Relaxed surfaces of BaSi3O7 (Ama2)

Miller indices refer to the conventional cell with roughly a = 7.7 Å, b = 36.3 Å, c = 4.7 Å. A slab's termination, or an adsorbate's site, needn't be the most stable one. Unless it was free, the lattice is the bulk crystal's, which may come from another functional.

A (010) slab (4 Ba, 28 O and 12 Si atoms), relaxed in r2SCAN with the first 18 atoms held:
44
Lattice="4.6882 0 0 0 7.8215 0 0 0 32.4658" pbc="T T F"
O 1.689 0.276 12.866
O 1.689 3.635 12.866
Ba 4.289 1.955 13.415
Ba 1.563 5.866 14.614
O 4.153 4.19 15.172
O 4.153 7.542 15.172
O 3.131 1.955 16.132
Si 3.587 0.417 16.473
Si 3.587 3.494 16.473
O 2.253 4.295 16.992
O 2.253 7.438 16.992
O 4.591 0.505 17.755
O 4.591 3.405 17.755
Si 1.137 4.348 18.161
O 0.598 5.866 18.221
Si 1.137 7.384 18.161
O 1.748 0 19.59
O 1.748 3.911 19.59
Ba 1.956 5.866 8.182
O 4.035 4.338 8.479
O 4.035 7.395 8.479
O 0.23 1.955 9.432
Si 4.562 0.396 9.717
Si 4.562 3.515 9.717
O 1.283 4.233 10.213
O 1.283 7.499 10.213
O 3.628 0.388 11.075
O 3.628 3.523 11.075
Si 2.25 4.274 11.538
Si 2.25 7.458 11.538
O 2.607 5.866 11.76
Si 1.164 0.417 21.034
O 0.663 1.955 21.026
Si 1.164 3.494 21.034
O 4.619 4.424 21.456
O 4.619 7.308 21.456
O 2.284 0.332 22.197
O 2.284 3.578 22.197
Si 3.64 4.344 22.766
Si 3.64 7.389 22.766
O 3.202 5.866 23.116
O 4.16 0.421 23.989
O 4.16 3.49 23.989
Ba 1.551 1.955 24.266

A (051) slab (12 Ba, 84 O and 36 Si atoms), relaxed in r2SCAN with the first 47 atoms held:
132
Lattice="7.8215 0 0 0 21.3665 0 0 0 27.338" pbc="T T F"
O 0.505 13.456 11.598
O 3.405 13.456 11.598
Ba 5.866 1.524 11.82
O 0.384 18.445 12.075
O 3.527 18.445 12.075
O 5.866 13.465 12.435
O 4.292 3.826 12.552
O 7.441 3.826 12.552
Ba 1.955 20.812 12.803
Ba 1.955 7.422 12.885
Si 4.348 13.119 12.853
Si 7.384 13.119 12.853
O 4.295 11.529 13.145
O 7.438 11.529 13.145
O 5.866 18.682 13.281
O 1.955 10.329 13.408
Si 4.327 18.148 13.475
Si 7.405 18.148 13.475
O 4.416 16.525 13.611
O 7.316 16.525 13.611
O 4.19 8.965 13.735
O 7.542 8.965 13.735
O 4.186 0.838 13.867
O 7.546 0.838 13.867
O 1.955 15.754 13.936
Si 0.417 10.364 13.975
Si 3.494 10.364 13.975
Si 4.293 4.403 14.087
Si 7.44 4.403 14.087
O 0 13.979 14.148
O 3.911 13.979 14.148
O 0.276 5.817 14.33
O 3.635 5.817 14.33
Si 0.437 15.509 14.42
Si 3.474 15.509 14.42
O 5.866 4.416 14.558
O 0.279 18.925 14.663
O 3.631 18.925 14.663
O 0.381 3.262 14.986
O 3.53 3.262 14.986
Si 0.382 1.624 15.067
Si 3.529 1.624 15.067
O 1.955 1.187 15.243
Ba 5.866 7.348 15.183
O 0.505 10.885 15.518
O 3.405 10.885 15.518
Ba 5.866 20.319 15.74
O 0.277 0.037 8.223
O 3.623 0.049 8.226
Ba 5.865 4.536 8.242
O 5.815 16.006 8.396
O 4.273 6.44 8.625
O 7.464 6.429 8.621
Si 4.237 15.66 8.893
Ba 1.948 1.695 9.175
Ba 1.98 9.689 9.249
O 7.462 14.062 9.229
O 4.338 14.094 9.263
Si 7.031 15.55 9.289
O 1.979 13.048 9.448
Si 4.28 20.847 9.54
Si 7.434 20.839 9.532
O 4.33 19.173 9.623
O 7.374 19.153 9.611
O 5.86 21.277 9.672
O 4.04 11.436 9.925
O 7.746 11.414 9.927
O 4.196 3.409 9.968
O 7.536 3.406 9.971
O 1.952 18.141 10.023
Si 4.303 6.943 10.123
Si 7.442 6.942 10.116
Si 0.494 12.858 10.069
Si 3.492 12.896 10.052
O 4.04 16.597 10.216
O 7.719 16.592 10.226
O 0.28 8.358 10.513
O 3.649 8.36 10.53
Si 3.499 18.131 10.473
Si 0.422 18.165 10.477
O 5.873 7.006 10.703
O 0.324 0.024 10.882
O 3.578 0.058 10.884
O 0.398 5.835 11.1
O 3.521 5.835 11.102
Si 0.396 4.211 11.153
Si 3.516 4.211 11.152
Ba 5.871 9.757 11.33
O 1.956 3.726 11.35
O 0.275 15.411 16.107
O 3.634 15.411 16.109
O 5.866 10.724 16.386
O 4.041 1.562 16.693
O 7.69 1.56 16.692
Ba 1.955 5.882 16.658
Si 4.341 11.067 16.799
Si 7.391 11.067 16.8
Ba 1.957 19.206 16.775
O 5.865 16.535 16.981
O 4.335 12.705 17.083
O 7.397 12.706 17.082
O 4.216 7.648 17.192
O 7.517 7.648 17.192
O 1.955 13.747 17.35
Si 0.388 14.031 17.279
Si 3.522 14.03 17.278
Si 4.343 16.396 17.501
Si 7.387 16.396 17.501
O 4.218 20.518 17.718
O 7.515 20.515 17.718
O 5.867 3.209 17.756
O 0.364 17.644 17.824
O 3.546 17.643 17.828
Si 4.307 2.915 17.933
Si 7.426 2.913 17.932
O 0.436 4.203 17.928
O 3.479 4.208 17.929
Si 0.34 0.517 18.037
Si 3.57 0.52 18.037
O 0.074 10.227 18.046
O 3.836 10.227 18.045
O 1.955 0.42 18.071
O 1.955 8.384 18.205
Si 0.339 8.594 18.343
Si 3.572 8.594 18.342
O 4.156 15.015 18.38
O 7.575 15.016 18.38
O 4.058 1.707 19.037
O 7.672 1.704 19.036
Ba 5.866 6.461 19.183
O 4.16 8.151 19.745
O 7.572 8.15 19.746

A (100) slab (8 Ba, 56 O and 24 Si atoms), relaxed in r2SCAN with the first 33 atoms held:
88
Lattice="4.6882 0 0 -2.3441 17.8651 0 0 0 29.993" pbc="T T F"
O 2.247 1.835 13.261
Si 1.243 3.117 13.349
Si 1.137 16.436 13.329
O 1.295 8.501 13.385
Si 2.261 9.826 13.384
O 2.253 15.267 13.382
O -0.655 6.724 13.491
O -0.535 13.447 13.487
O 4.092 0 13.766
O 1.809 4.418 14.046
O 1.689 11.141 14.042
O -0.091 2.598 14.15
Si -0.083 8.039 14.148
O -1.049 9.365 14.147
Si 3.481 1.429 14.203
Si -1.101 14.748 14.183
O -0.097 16.03 14.271
O 2.942 1.369 15.722
Ba 3.907 4.976 15.722
O 0.304 7.77 15.722
Ba -0.399 11.69 15.722
O -1.557 14.407 15.722
Si 3.481 1.429 17.24
O -0.097 16.03 17.172
O -0.091 2.598 17.293
Si -0.083 8.039 17.295
O -1.049 9.365 17.296
Si -1.101 14.748 17.26
O 1.809 4.418 17.398
O 1.689 11.141 17.401
O 4.092 0 17.677
O -0.655 6.724 17.952
O -0.535 13.447 17.956
O 3.632 2.249 8.003
O 0.109 7.352 7.996
O -1.651 13.937 8.001
Ba 3.916 4.876 8.29
Ba -0.538 11.76 8.324
Si 3.946 1.556 9.396
Si -1.349 14.622 9.407
O -0.387 15.937 9.379
O 1.568 4.37 9.475
Si -0.172 7.885 9.462
O -1.123 9.263 9.46
O 1.695 11.077 9.56
O 1.339 17.836 9.621
O 0.825 1.732 9.795
Si 2.204 9.723 10.238
O 1.984 15.211 10.156
Si 0.894 16.419 10.209
Si 1.625 3.018 10.334
O 1.187 8.463 10.254
O -0.745 6.705 10.39
O -0.756 13.437 10.366
O 3.15 2.475 10.537
O 0.964 3.465 11.79
Ba 1.781 6.174 11.812
O 2.61 10.071 11.803
Ba 1.536 12.929 11.777
O 0.577 16.53 11.818
Si 1.239 3.112 18.093
O 1.266 8.535 18.109
Si 2.275 9.824 18.055
O 2.279 15.301 18.129
Si 1.138 16.452 18.1
O 2.26 1.828 18.212
Ba 1.59 12.848 19.463
O 0.708 3.363 19.627
Ba 1.932 6.171 19.555
O 2.747 10.078 19.619
O 0.616 16.589 19.664
O -0.595 7.076 20.916
O -0.593 13.75 20.939
Si 1.183 3.328 21.193
Si 2.333 10.124 21.217
Si 1.067 16.702 21.196
O 2.094 1.922 21.348
O 1.422 8.742 21.422
Si -0.121 8.418 21.461
Si -1.093 15.059 21.516
O 2.069 15.451 21.498
O 1.896 4.628 21.62
O 1.692 11.475 21.602
O 4.053 0.22 21.677
O -0.982 9.633 22.003
Si 3.479 1.703 22.094
O -0.149 2.868 22.064
O -0.247 16.292 22.085
